Relaxed point defects in CaNb2O4 (Pbcm)

Each is one defect in a periodic cell, named by the atoms that it adds and removes. Nearby atoms may have rearranged, and its site needn't be the most stable one. Unless it was free, the lattice is the bulk crystal's, which may come from another functional.

One interstitial Nb atom (Ca16Nb33O64, charge -2, atomic moments summing to 0.8 μB), loosely relaxed in r2SCAN:
113
Lattice="-10.1167 0 5.8442 10.1167 0 5.8442 0 11.8983 0" pbc="T T T"
O 0.056 4.384 0.069
Ca 0.967 0.065 1.34
Nb 0.834 8.886 1.382
O -2.468 1.67 1.52
Nb -0.783 2.963 1.495
O -2.442 4.298 1.517
O 2.592 4.31 1.503
Ca -0.936 5.997 1.453
Nb -1.708 8.917 2.847
O 0.007 10.262 2.799
O 0.079 1.63 2.936
Nb 1.753 2.997 2.947
O -4.992 4.365 2.901
O 0.054 4.356 2.914
O -0.002 7.573 2.881
Nb 3.333 8.904 2.86
O 4.998 10.221 2.887
O -4.998 1.644 2.951
O 4.93 1.653 3.016
Nb -3.297 2.988 2.97
Ca -0.852 11.836 4.206
Ca -6.022 0.005 4.258
Ca 6.057 5.863 4.328
O -2.573 7.634 4.3
O 2.484 7.626 4.321
Nb 5.883 8.935 4.325
Nb -4.228 8.969 4.309
Nb 0.832 8.957 4.316
O -2.523 10.24 4.294
O 2.52 10.241 4.32
O -7.511 1.737 4.402
O 2.595 1.707 4.42
Nb -0.791 3.038 4.413
Nb 4.254 3.049 4.417
Nb -5.861 3.075 4.388
O -2.445 4.345 4.392
O 2.581 4.342 4.397
O -7.528 4.375 4.42
Ca -4.065 5.892 4.381
Ca 0.967 5.903 4.365
O -2.416 1.636 4.487
Ca 4.1 11.88 4.459
O 7.714 1.747 4.611
O 0.056 1.614 5.81
O -10.051 1.675 5.842
O -5.141 1.684 5.768
O -5.078 7.577 5.751
O -0.017 7.566 5.757
O 5.041 7.557 5.765
Nb -6.781 8.92 5.766
Nb -1.714 8.911 5.763
Nb 3.342 8.914 5.782
Nb 8.405 8.906 5.775
O -5.108 10.26 5.77
O -0.008 10.261 5.791
O 5.054 10.262 5.819
O 5.111 1.64 5.852
Nb -8.363 3.026 5.871
Nb -3.316 2.995 5.885
Nb 1.76 3.013 5.867
Nb 6.813 3.023 5.906
O -5.043 4.385 5.9
O 0.061 4.389 5.858
O 5.111 4.365 5.891
Nb -2.128 0.741 6.826
O -7.604 7.596 7.226
O -2.555 7.585 7.221
O 2.514 7.6 7.243
O 7.577 7.591 7.24
Nb -4.233 8.886 7.232
Nb 0.824 8.883 7.234
Nb 5.891 8.877 7.242
O -7.613 10.226 7.235
O -2.563 10.179 7.185
O 2.486 10.218 7.232
O 7.55 10.205 7.234
Ca -4.86 0.052 7.305
Ca 0.964 0.082 7.312
Ca 6.08 0.066 7.28
O -7.539 1.665 7.316
O 2.588 1.688 7.334
Nb -5.867 2.98 7.323
Nb -0.754 2.968 7.346
Nb 4.273 2.965 7.327
O 2.623 4.307 7.317
Ca -5.995 5.993 7.282
Ca -0.956 5.968 7.293
Ca 4.129 6.003 7.28
O -2.456 4.213 7.385
O -2.955 0.471 8.495
O -4.969 4.305 8.748
O -5.074 7.56 8.728
O -0.015 7.576 8.725
O 5.044 7.578 8.736
Nb -1.726 8.909 8.686
Nb 3.34 8.933 8.695
O -0.029 10.259 8.665
O 5.048 10.286 8.668
Nb -3.273 2.779 8.78
Nb 1.775 3.04 8.797
O 0.06 4.397 8.817
O 0.15 1.694 8.877
Ca -1.122 -0.001 10.002
O 2.48 7.65 10.15
O -2.49 4.282 10.22
Ca 0.974 5.927 10.231
O -2.569 7.612 10.159
Nb 0.82 8.978 10.152
O -2.553 10.181 10.182
O 2.514 10.262 10.153
Nb -0.775 3.058 10.276
O -0.012 7.576 11.6
O -0.028 10.277 11.631

One interstitial O atom (Ca16Nb32O65, charge -2), loosely relaxed in r2SCAN:
113
Lattice="-10.1167 0 5.8442 10.1167 0 5.8442 0 11.8983 0" pbc="T T T"
O 0.047 4.355 0.038
Ca 0.829 0.044 1.476
O -2.492 1.673 1.455
Nb -0.802 2.953 1.457
O -2.468 4.283 1.453
Ca -0.976 6.009 1.458
O 2.489 7.597 1.456
Nb 0.808 8.884 1.452
O 2.456 10.22 1.456
O 0.038 1.679 2.945
Nb -3.315 3.002 2.914
Nb 1.739 2.983 2.917
O 0.046 4.355 2.877
O -0.031 7.562 2.929
Nb -1.724 8.934 2.919
Nb 3.324 8.927 2.911
O -0.031 10.241 2.902
O -5.009 1.63 2.953
O 4.996 7.537 2.963
O -2.483 4.364 4.342
Ca 0.984 5.908 4.346
O -2.594 7.596 4.333
Ca 4.102 11.862 4.324
O -7.508 1.704 4.375
O 2.606 1.705 4.383
O -2.481 1.763 4.41
Nb -5.855 3.033 4.381
Nb 4.261 3.033 4.38
Nb -0.794 3.059 4.371
O -7.526 4.328 4.396
O 2.588 4.326 4.366
O 7.63 4.361 4.41
Ca -4.12 5.915 4.366
Ca 5.999 5.917 4.387
O 2.489 7.628 4.367
O 7.522 7.603 4.412
Nb -4.245 8.947 4.379
Nb 0.821 8.942 4.364
Nb 5.87 8.951 4.373
O -2.554 10.199 4.428
O 2.506 10.247 4.38
Ca -5.996 11.862 4.463
Ca -1.24 0.006 5.136
O 5.107 1.627 5.807
O -4.979 1.664 5.828
O 0.096 1.741 5.807
Nb -8.377 2.982 5.842
Nb 1.761 3.022 5.838
Nb 6.802 2.999 5.838
Nb -3.34 3.102 5.83
O -5.12 7.533 5.792
O 0.009 7.506 5.787
O 5.033 7.575 5.819
O 10.084 7.559 5.826
Nb -1.727 8.804 5.832
Nb -6.79 8.925 5.845
Nb 3.333 8.923 5.837
Nb 8.391 8.934 5.832
O 10.082 10.254 5.842
O 5.101 4.345 5.873
O -5.061 4.38 5.861
O 0.062 4.379 5.856
O -0.004 10.131 5.865
O -5.056 10.244 5.883
O 5.033 10.293 5.853
Ca 0.879 0.033 7.33
Ca 6.042 0.058 7.306
O -7.573 1.642 7.302
O 2.556 1.69 7.302
O -2.591 1.918 7.285
Nb -5.866 2.94 7.301
Nb 4.264 2.941 7.301
Nb -0.794 3.01 7.303
O -7.527 4.266 7.301
O 2.628 4.298 7.298
O -2.46 4.378 7.3
Ca -6.045 5.993 7.301
Ca -0.896 5.995 7.301
Ca 4.135 5.999 7.298
O -2.583 7.474 7.3
O 2.537 7.574 7.299
O 7.558 7.616 7.297
Nb -4.271 8.787 7.297
Nb 0.837 8.812 7.3
Nb 5.874 8.899 7.299
O -2.64 9.971 7.282
O 2.459 10.182 7.302
O 7.531 10.223 7.298
Ca -3.711 0.021 7.405
O -1.311 0.013 7.406
O 5.099 4.346 8.727
O -5.058 4.377 8.742
O 0.064 4.384 8.747
O 0.013 10.12 8.749
O -5.059 10.251 8.723
O -4.981 1.66 8.782
O 0.108 1.759 8.81
Nb 1.767 3.029 8.766
Nb -3.336 3.096 8.764
O 0.006 7.506 8.812
O 5.033 7.574 8.777
Nb -1.726 8.818 8.759
Nb 3.335 8.922 8.763
O 5.034 10.292 8.751
Ca -1.105 11.888 9.693
O -2.474 1.756 10.182
Nb -0.795 3.065 10.231
O 2.494 7.623 10.234
Nb 0.827 8.933 10.238
O -2.556 10.212 10.165
O 2.51 10.246 10.221
Ca 0.985 5.907 10.257
O 0.034 1.667 11.652

One interstitial O atom (Ca16Nb32O65, charge -4), loosely relaxed in r2SCAN:
113
Lattice="-10.1167 0 5.8442 10.1167 0 5.8442 0 11.8983 0" pbc="T T T"
O -0.027 10.25 0.026
Ca 0.954 0.019 1.43
Nb -0.78 2.862 1.425
O -2.458 1.564 1.457
O 2.516 7.556 1.474
Nb 0.813 8.848 1.464
O 2.471 10.175 1.46
Ca -1.148 5.872 1.713
O 0.153 4.289 2.823
O 0.068 1.558 2.872
Nb 1.723 2.905 2.906
Nb -3.268 3.054 2.865
O 4.926 4.235 2.934
O -5.08 7.582 2.947
O 5.033 7.57 2.941
Nb -1.727 8.949 2.928
Nb 3.33 8.9 2.923
O -0.016 10.272 2.889
O 5.019 10.259 2.908
O -5.015 1.601 2.967
O 5.065 1.554 2.957
O -0.041 7.582 2.969
O -2.219 4.82 3.497
Ca 6.203 5.813 4.15
Ca -0.929 0.091 4.341
O -2.456 1.716 4.31
O 2.576 4.24 4.348
O 2.557 1.609 4.385
Nb 4.221 2.941 4.391
Nb -5.853 2.999 4.377
O -7.562 4.293 4.381
Ca 1.023 5.881 4.352
O 2.476 7.633 4.396
O 7.546 7.648 4.384
O -2.559 7.693 4.403
Nb 5.874 8.947 4.392
Nb -4.244 8.953 4.388
Nb 0.815 8.974 4.386
O 2.512 10.234 4.384
O 7.56 10.244 4.395
O -2.558 10.289 4.375
Ca 4.104 11.835 4.389
Ca -6.039 11.854 4.378
Nb -0.988 3.323 4.459
O 7.656 4.174 4.542
Ca -3.724 5.74 4.711
O -5.131 1.493 5.804
O 5.069 1.523 5.834
O 0.006 1.655 5.807
Nb 6.79 2.837 5.81
Nb -8.377 2.93 5.816
Nb 1.749 2.952 5.841
O 5.116 4.251 5.849
O -5.069 7.561 5.84
O -0.04 7.617 5.815
O 5.036 7.571 5.829
O 10.07 7.556 5.833
Nb 8.39 8.913 5.849
Nb -1.72 8.986 5.844
Nb -3.361 2.816 5.864
O -5.034 4.249 5.909
O -10.071 4.273 5.856
O 0.306 4.418 5.867
O -2.039 4.467 5.911
Nb -6.788 8.884 5.85
Nb 3.335 8.911 5.855
O -5.106 10.253 5.868
O -0.01 10.306 5.863
O 5.031 10.263 5.878
O 7.653 4.136 7.082
Nb -0.93 2.97 7.232
Ca -4.115 0.068 7.326
Ca 0.926 0.089 7.277
O -7.567 1.572 7.275
O 2.559 1.62 7.315
Nb -5.892 2.855 7.304
Nb 4.26 2.897 7.313
O -7.529 4.205 7.288
O 2.637 4.242 7.299
Ca -5.962 5.905 7.309
Ca -1.089 5.938 7.316
Ca 4.187 5.945 7.324
O 2.517 7.582 7.305
O 7.554 7.618 7.318
O -2.545 7.684 7.275
Nb -4.247 8.894 7.307
Nb 0.818 8.881 7.305
Nb 5.869 8.878 7.313
O -2.592 10.242 7.321
O 2.473 10.207 7.316
O 7.53 10.212 7.3
Ca 6.024 0.048 7.362
O -2.48 1.563 7.388
O -2.905 5.025 8.16
O 0.034 1.615 8.75
Nb 1.726 2.974 8.742
Nb -3.327 3.051 8.75
O 0.01 4.328 8.731
O 5.095 4.327 8.733
O -0.014 10.274 8.745
O -0.038 7.587 8.791
Nb -1.726 8.94 8.767
Nb 3.328 8.9 8.771
O 5.019 10.262 8.752
O -2.448 1.629 10.165
O 2.589 1.665 10.185
Nb -0.797 2.972 10.2
Ca 0.904 5.859 10.25
O 2.459 7.605 10.228
Nb 0.81 8.943 10.234
O 2.5 10.216 10.241
Ca -0.949 11.855 10.188
O 0.062 1.537 11.606

One interstitial O atom (Ca16Nb32O65, charge -1, atomic moments summing to 0.9 μB), loosely relaxed in r2SCAN:
113
Lattice="-10.1167 0 5.8442 10.1167 0 5.8442 0 11.8983 0" pbc="T T T"
O 0.05 4.34 0.041
Ca 0.897 0.05 1.469
O -2.494 1.658 1.46
Nb -0.807 2.939 1.459
O -2.462 4.273 1.459
Ca -0.971 6.003 1.46
O 2.487 7.606 1.459
Nb 0.807 8.895 1.458
O 2.461 10.223 1.46
Nb -3.312 2.991 2.919
Nb 1.745 2.978 2.92
O 0.049 4.341 2.879
O -5.092 7.577 2.941
O -0.032 7.577 2.933
Nb -1.734 8.932 2.923
Nb 3.321 8.931 2.917
O -0.045 10.283 2.922
O -5.011 1.63 2.955
O 0.032 1.641 2.964
O 4.999 7.549 2.962
O -2.595 7.607 4.348
Ca 4.116 11.861 4.334
O -7.511 1.697 4.378
O -2.463 1.739 4.411
O 2.604 1.697 4.384
Nb -5.857 3.029 4.385
Nb 4.259 3.029 4.38
Nb -0.799 3.058 4.376
O -7.535 4.317 4.396
O 2.582 4.319 4.369
O 7.631 4.349 4.414
O -2.487 4.35 4.35
Ca -4.116 5.914 4.373
Ca 0.981 5.912 4.352
Ca 6.004 5.916 4.388
O 2.482 7.636 4.372
O 7.522 7.611 4.414
Nb -4.245 8.955 4.383
Nb 0.818 8.953 4.376
Nb 5.871 8.957 4.379
O -2.556 10.222 4.418
O 2.502 10.257 4.383
Ca -5.997 11.861 4.439
Ca -1.019 11.872 4.646
O 5.105 1.628 5.809
O -4.979 1.652 5.829
O 0.072 1.717 5.81
Nb -8.371 2.976 5.843
Nb 1.758 3.01 5.838
Nb 6.804 2.991 5.844
Nb -3.319 3.069 5.835
O -5.118 7.548 5.801
O -0.005 7.529 5.796
O 5.025 7.579 5.821
O 10.084 7.576 5.828
Nb -1.735 8.837 5.834
Nb -6.795 8.93 5.846
Nb 3.324 8.929 5.842
Nb 8.384 8.933 5.84
O 10.071 10.284 5.842
O 5.101 4.336 5.875
O -5.043 4.361 5.867
O 0.064 4.372 5.858
O -0.02 10.18 5.871
O -5.063 10.253 5.884
O 5.027 10.287 5.861
Ca -3.801 0.026 7.318
O -1.436 0.02 7.316
Ca 0.885 0.046 7.312
Ca 6.023 0.053 7.305
O -7.559 1.642 7.304
O 2.551 1.675 7.304
O -2.542 1.869 7.302
Nb -5.861 2.937 7.305
Nb 4.257 2.936 7.304
Nb -0.79 3.005 7.304
O -7.525 4.26 7.303
O 2.618 4.285 7.303
O -2.454 4.356 7.306
Ca -6.042 5.993 7.305
Ca -0.905 6.001 7.305
Ca 4.119 5.997 7.302
O -2.573 7.504 7.305
O 2.522 7.586 7.304
O 7.558 7.613 7.302
Nb -4.264 8.808 7.304
Nb 0.828 8.836 7.302
Nb 5.872 8.893 7.303
O -2.616 10.008 7.298
O 2.451 10.203 7.304
O 7.524 10.222 7.304
O 5.1 4.336 8.732
O -5.043 4.361 8.743
O -0.019 10.182 8.737
O -5.063 10.257 8.724
O 5.028 10.285 8.748
O -4.979 1.65 8.779
O 0.072 1.718 8.8
Nb 1.758 3.011 8.771
Nb -3.32 3.068 8.774
O 0.064 4.372 8.75
O -0.006 7.532 8.811
Nb -1.734 8.841 8.773
Nb 3.324 8.928 8.764
Ca -1.008 11.87 9.994
O -2.46 1.737 10.197
Nb -0.798 3.059 10.232
O 2.481 7.636 10.234
Nb 0.819 8.953 10.232
O -2.554 10.224 10.189
O 2.504 10.255 10.223
Ca 0.982 5.912 10.257
O 0.031 1.638 11.644

One interstitial O atom (Ca16Nb32O65, charge -3, atomic moments summing to 0.9 μB), loosely relaxed in r2SCAN:
113
Lattice="-10.1167 0 5.8442 10.1167 0 5.8442 0 11.8983 0" pbc="T T T"
O -0.028 10.253 0.03
Ca 0.951 0.019 1.444
Nb -0.782 2.865 1.425
O -2.459 1.56 1.458
O 2.515 7.562 1.472
Nb 0.811 8.85 1.466
O 2.468 10.181 1.462
Ca -1.157 5.875 1.723
Nb -3.283 3.034 2.849
O 0.15 4.298 2.832
O 0.06 1.581 2.899
O 5.068 1.564 2.945
Nb 1.722 2.913 2.904
O 4.927 4.239 2.94
O 5.033 7.57 2.938
Nb -1.727 8.95 2.929
Nb 3.329 8.903 2.923
O -0.018 10.275 2.893
O 5.022 10.264 2.906
O -5.013 1.606 2.965
O -5.078 7.576 2.952
O -0.041 7.578 2.973
O -2.247 4.758 3.521
Ca 6.206 5.822 4.139
Ca -0.94 0.071 4.346
O -7.524 1.674 4.346
O -2.454 1.748 4.331
O 2.562 1.616 4.376
Nb 4.227 2.938 4.385
Nb -5.854 3.009 4.369
Nb -0.938 3.273 4.437
O 2.57 4.23 4.363
O -7.564 4.288 4.374
Ca 1.015 5.889 4.382
O 2.474 7.629 4.392
O 7.547 7.646 4.382
O -2.56 7.692 4.4
Nb 5.874 8.947 4.391
Nb -4.245 8.96 4.388
Nb 0.814 8.972 4.389
O 2.51 10.233 4.385
O 7.561 10.244 4.397
O -2.559 10.291 4.376
Ca 4.104 11.825 4.384
Ca -6.036 11.852 4.383
O 7.652 4.174 4.541
Ca -3.758 5.782 4.667
O -5.109 1.526 5.804
O 5.066 1.523 5.827
O 0.024 1.641 5.798
Nb 6.793 2.831 5.806
Nb -8.379 2.936 5.819
Nb 1.747 2.933 5.837
O 5.112 4.237 5.846
O -5.07 7.566 5.838
O -0.042 7.606 5.816
O 5.036 7.567 5.825
O 10.07 7.557 5.836
Nb -1.721 8.982 5.844
Nb -3.365 2.866 5.865
O -10.073 4.273 5.859
O -5.039 4.269 5.9
O 0.29 4.368 5.891
O -2.048 4.463 5.891
Nb -6.789 8.893 5.85
Nb 3.333 8.907 5.854
Nb 8.389 8.912 5.851
O -5.104 10.265 5.871
O -0.012 10.302 5.866
O 5.029 10.26 5.877
O 7.646 4.129 7.086
Nb -0.85 2.978 7.241
Ca -4.099 0.068 7.325
Ca 0.933 0.064 7.283
O -7.569 1.587 7.279
O 2.556 1.616 7.316
Nb -5.891 2.868 7.303
Nb 4.262 2.888 7.307
O -7.53 4.208 7.292
O 2.636 4.226 7.289
Ca -5.974 5.925 7.31
Ca -1.099 5.943 7.321
Ca 4.183 5.949 7.312
O 2.516 7.576 7.306
O 7.552 7.615 7.321
O -2.55 7.679 7.278
Nb -4.246 8.897 7.306
Nb 0.817 8.874 7.307
Nb 5.867 8.874 7.312
O -2.589 10.245 7.32
O 2.472 10.2 7.315
O 7.527 10.21 7.301
Ca 6.018 0.034 7.351
O -2.481 1.625 7.358
O -2.905 4.977 8.134
Nb 1.729 2.971 8.749
O 0.034 4.333 8.739
O 5.092 4.314 8.712
O -0.015 10.274 8.745
O 5.017 10.264 8.75
O 0.04 1.62 8.751
Nb -3.332 3.05 8.76
O -0.041 7.582 8.794
Nb -1.727 8.94 8.767
Nb 3.328 8.898 8.772
O -2.441 1.628 10.158
Nb -0.793 2.976 10.201
O 2.46 7.609 10.232
Nb 0.81 8.944 10.235
O 2.499 10.221 10.239
Ca -0.945 11.846 10.2
Ca 0.908 5.874 10.263
O 0.064 1.545 11.613

One interstitial O atom (Ca16Nb32O65, charge -5, atomic moments summing to 0.9 μB), loosely relaxed in r2SCAN:
113
Lattice="-10.1167 0 5.8442 10.1167 0 5.8442 0 11.8983 0" pbc="T T T"
O -0.022 10.247 0.018
Ca 0.966 0.018 1.404
O -2.462 1.575 1.449
Nb -0.781 2.856 1.435
O 2.528 7.554 1.469
Nb 0.82 8.842 1.458
O 2.477 10.171 1.454
Ca -1.142 5.855 1.733
O 0.082 1.509 2.829
O 5.075 1.563 2.945
Nb 1.722 2.89 2.924
Nb -3.27 3.056 2.889
O 4.893 4.242 2.944
O 0.126 4.258 2.864
O -5.075 7.584 2.942
O 5.037 7.587 2.94
Nb -1.718 8.943 2.923
Nb 3.336 8.903 2.918
O -0.005 10.258 2.88
O -5.026 1.577 2.953
O -0.031 7.574 2.965
O -2.224 4.866 3.523
Ca 6.16 5.831 4.194
Ca -0.915 0.106 4.315
O -2.483 1.65 4.288
O 2.582 1.592 4.385
Nb 4.227 2.937 4.387
Nb -5.873 2.981 4.373
O 2.586 4.236 4.358
O -7.569 4.293 4.378
Ca 1.017 5.854 4.368
O 2.482 7.625 4.389
O -2.553 7.693 4.401
O 7.547 7.656 4.377
Nb -4.236 8.952 4.383
Nb 0.82 8.965 4.383
Nb 5.879 8.956 4.387
O 2.518 10.231 4.381
O -2.548 10.283 4.365
O 7.567 10.252 4.393
Ca 4.12 11.839 4.381
Ca -6.045 11.853 4.362
Nb -1.08 3.34 4.541
O 7.666 4.216 4.53
Ca -3.699 5.735 4.786
O -5.169 1.464 5.803
O 5.087 1.52 5.822
O 0.016 1.602 5.789
Nb -3.427 2.809 5.792
Nb -8.386 2.931 5.823
Nb 1.753 2.937 5.826
Nb 6.798 2.855 5.8
O -5.06 7.566 5.84
O -0.04 7.61 5.817
O 5.041 7.57 5.824
O 10.075 7.554 5.827
Nb -6.781 8.883 5.845
Nb 8.396 8.913 5.844
Nb -1.712 8.989 5.837
O -10.073 4.283 5.867
O -5.075 4.261 5.885
O 5.115 4.26 5.851
O 0.3 4.424 5.898
Nb 3.339 8.907 5.851
O -5.1 10.256 5.859
O 0 10.295 5.857
O 5.034 10.264 5.875
O -2.068 4.417 6.02
O 7.655 4.139 7.097
Nb -0.837 2.957 7.24
Ca -4.09 0.102 7.314
Ca 0.933 0.088 7.263
O -7.567 1.564 7.272
O 2.57 1.597 7.315
Nb -5.908 2.861 7.298
Nb 4.263 2.89 7.306
O -7.541 4.215 7.293
O 2.644 4.243 7.296
Ca -5.935 5.897 7.32
Ca 4.194 5.93 7.34
O 2.524 7.576 7.302
O 7.561 7.615 7.31
O -2.538 7.701 7.266
Nb -4.24 8.907 7.301
Nb 0.822 8.874 7.302
Nb 5.874 8.877 7.308
O 2.477 10.199 7.311
O 7.537 10.21 7.297
O -2.582 10.257 7.314
Ca 6.035 0.059 7.364
O -2.478 1.64 7.376
Ca -1.134 5.915 7.382
O -3.043 5.148 8.162
Nb 1.733 2.966 8.743
Nb -3.34 3.113 8.73
O 0.036 4.339 8.735
O 5.09 4.319 8.738
O -5.091 10.271 8.744
O -0.008 10.273 8.742
O 5.025 10.258 8.745
O 0.057 1.591 8.766
O -0.038 7.584 8.791
Nb -1.721 8.948 8.762
Nb 3.334 8.897 8.766
O -2.446 1.654 10.142
O 2.57 1.651 10.188
Nb -0.797 2.986 10.193
O 2.466 7.602 10.223
Nb 0.814 8.939 10.229
O 2.502 10.211 10.236
Ca -0.947 11.871 10.181
Ca 0.914 5.853 10.264
O 0.053 1.539 11.599

Ca in place of one Nb atom (Ca17Nb31O64, charge -1, atomic moments summing to 1.6 μB), loosely relaxed in r2SCAN:
112
Lattice="-10.1167 0 5.8442 10.1167 0 5.8442 0 11.8983 0" pbc="T T T"
O -0.038 10.264 0.025
Ca 0.977 0.073 1.444
Ca -0.967 5.974 1.445
O -2.523 1.642 1.467
Nb -0.861 2.922 1.46
O -2.491 4.259 1.468
O 2.494 7.594 1.46
Nb 0.806 8.878 1.46
O 2.463 10.201 1.46
O 2.616 1.607 1.598
O 2.651 4.264 1.593
O -5.001 1.608 2.934
O 0.035 1.624 2.944
Nb -3.329 2.971 2.926
O 0.043 4.31 2.884
O -0.038 7.569 2.947
O 5.019 7.568 2.949
Nb -1.738 8.919 2.922
Nb 3.319 8.916 2.919
O -0.037 10.272 2.895
O 5.119 1.598 2.964
Nb 1.787 2.962 2.961
O -5.096 7.571 2.952
O -2.454 1.685 4.382
O 2.605 1.681 4.419
Nb -5.843 3.019 4.374
Nb -0.801 3.014 4.379
Nb 4.266 3.012 4.39
O -2.486 4.3 4.383
O 2.577 4.298 4.415
Ca -4.1 5.893 4.386
Ca 0.967 5.891 4.363
Ca 6.008 5.9 4.385
O -2.595 7.635 4.383
O 2.462 7.634 4.383
O 7.519 7.633 4.384
Nb -4.251 8.965 4.384
Nb 0.804 8.963 4.383
Nb 5.862 8.961 4.383
O -2.56 10.246 4.384
O 2.495 10.242 4.383
O 7.55 10.242 4.384
Ca -6.022 11.872 4.38
Ca -0.956 11.858 4.379
Ca 4.093 11.855 4.363
O -4.996 1.61 5.808
O 0.036 1.612 5.818
O 5.096 1.602 5.814
O 10.021 1.582 5.829
Ca -8.379 2.967 5.838
Nb -3.313 2.969 5.843
Nb 1.735 2.97 5.841
Nb 6.776 2.969 5.843
O -5.095 7.57 5.816
O -0.036 7.565 5.817
O 5.016 7.567 5.82
Nb -6.797 8.918 5.845
Nb -1.737 8.918 5.844
Nb 3.318 8.918 5.846
Nb 8.377 8.918 5.844
O -4.996 4.327 5.873
O 0.036 4.327 5.869
O 5.097 4.337 5.871
O 10.022 4.355 5.853
O -5.095 10.266 5.873
O -0.037 10.272 5.873
O 5.016 10.269 5.869
Ca -4.101 0.045 7.3
Ca 0.966 0.047 7.323
Ca 6.008 0.038 7.301
O -2.485 1.638 7.303
O 2.576 1.643 7.27
Nb -5.844 2.919 7.309
Nb -0.801 2.925 7.307
Nb 4.267 2.928 7.293
O -2.454 4.255 7.303
O 2.605 4.257 7.265
Ca -6.021 5.964 7.307
Ca -0.954 5.98 7.31
Ca 4.094 5.982 7.324
O -2.56 7.591 7.305
O 2.494 7.594 7.307
O 7.551 7.595 7.306
Nb -4.252 8.872 7.305
Nb 0.805 8.875 7.306
Nb 5.862 8.875 7.306
O -2.595 10.201 7.306
O 2.461 10.205 7.307
O 7.519 10.204 7.306
Nb 1.788 2.978 8.722
O 0.036 4.313 8.744
O 5.119 4.34 8.722
O -5.097 10.265 8.737
O -0.039 10.268 8.742
O 5.019 10.268 8.74
O 0.045 1.631 8.804
Nb -3.329 2.967 8.757
O -5.001 4.331 8.751
O -0.037 7.565 8.794
Nb -1.738 8.917 8.769
Nb 3.318 8.92 8.769
O 2.65 1.672 10.086
O 2.614 4.332 10.084
O -2.491 1.681 10.217
Nb -0.862 3.016 10.228
O -2.523 4.295 10.218
Ca 0.978 5.866 10.244
O 2.462 7.636 10.229
Nb 0.805 8.959 10.229
O 2.495 10.241 10.23
Ca -0.967 11.861 10.244
O -0.038 7.572 11.664

Ca in place of one Nb atom (Ca17Nb31O64, charge -3), loosely relaxed in r2SCAN:
112
Lattice="-10.1167 0 5.8442 10.1167 0 5.8442 0 11.8983 0" pbc="T T T"
O 0.043 4.311 0.025
O -2.498 1.653 1.459
Nb -0.801 2.931 1.459
O -2.458 4.261 1.459
Ca -0.947 6.061 1.459
Ca 0.805 8.812 1.458
Ca 0.966 11.813 1.459
O -5.02 1.625 2.945
O 0.04 1.628 2.942
O 5.099 1.623 2.946
Nb -3.318 2.978 2.919
Nb 1.739 2.966 2.917
O 0.043 4.311 2.893
O -5.098 7.558 2.947
Nb -1.757 8.926 2.922
Nb 3.333 8.927 2.925
O 5.057 7.545 2.951
O -0.082 10.328 2.969
O -0.115 7.499 3.055
O -7.52 1.687 4.376
O -2.465 1.694 4.378
O 2.597 1.687 4.385
Nb -5.863 3.014 4.381
Nb -0.803 3.014 4.379
Nb 4.254 3.014 4.382
O -7.555 4.293 4.385
O -2.495 4.298 4.382
O 2.562 4.294 4.377
Ca -4.094 5.93 4.378
Ca 6.023 5.93 4.384
Ca 0.947 5.951 4.366
O -2.609 7.622 4.404
O 2.478 7.633 4.402
O 7.508 7.622 4.357
Nb -4.247 8.97 4.39
Nb 0.808 8.972 4.391
Nb 5.87 8.969 4.372
O -2.585 10.277 4.409
O 2.505 10.262 4.405
O 7.531 10.276 4.353
Ca -6.021 11.824 4.401
Ca -0.965 11.823 4.393
Ca 4.096 11.824 4.361
O -5.018 1.623 5.816
O 0.043 1.631 5.819
O 5.097 1.625 5.817
Nb -8.378 2.966 5.846
Nb -3.318 2.971 5.841
Nb 1.739 2.978 5.841
Nb 6.799 2.978 5.843
O -5.059 7.544 5.811
O -0.041 7.552 5.84
O 5.019 7.558 5.814
Nb -6.783 8.927 5.837
Nb -1.737 8.926 5.844
Nb 3.321 8.927 5.841
Nb 8.36 8.926 5.84
O -5.016 4.314 5.863
O 0.038 4.323 5.866
O 5.095 4.326 5.869
O -5.063 10.305 5.865
O -0.049 10.307 5.896
O 5.022 10.294 5.869
Ca -4.097 0.016 7.302
Ca 0.958 0.023 7.302
Ca 6.017 0.022 7.302
O -7.56 1.643 7.303
O -2.493 1.648 7.303
O 2.563 1.653 7.303
Nb -5.865 2.926 7.304
Nb -0.804 2.934 7.304
Nb 4.253 2.934 7.303
O -7.516 4.249 7.303
O -2.465 4.258 7.303
O 2.598 4.265 7.303
Ca -5.977 6.011 7.303
Ca -0.959 6.014 7.303
Ca 4.093 6.021 7.303
O -7.492 7.557 7.303
O -2.56 7.585 7.303
O 2.492 7.593 7.302
O 7.51 7.582 7.302
Nb -4.245 8.879 7.303
Nb 0.8 8.886 7.302
Nb 5.863 8.88 7.302
O -2.59 10.22 7.303
O 2.465 10.22 7.303
O 7.494 10.22 7.303
O -7.537 10.257 7.303
O -5.016 4.314 8.743
O 0.038 4.323 8.741
O 5.095 4.327 8.738
O -5.063 10.303 8.741
O -0.047 10.308 8.71
O 5.022 10.294 8.737
O 0.043 1.631 8.786
Nb -3.318 2.971 8.765
Nb 1.739 2.978 8.764
O -0.04 7.551 8.764
Nb -1.737 8.925 8.762
Nb 3.32 8.927 8.764
O -2.465 1.694 10.228
Nb -0.803 3.015 10.228
O -2.496 4.298 10.224
Ca 0.948 5.95 10.241
O 2.478 7.632 10.203
Nb 0.809 8.972 10.215
O 2.505 10.262 10.201
Ca -0.965 11.823 10.214
O -0.116 7.497 11.55
O -0.082 10.328 11.636
O 0.04 1.628 11.663
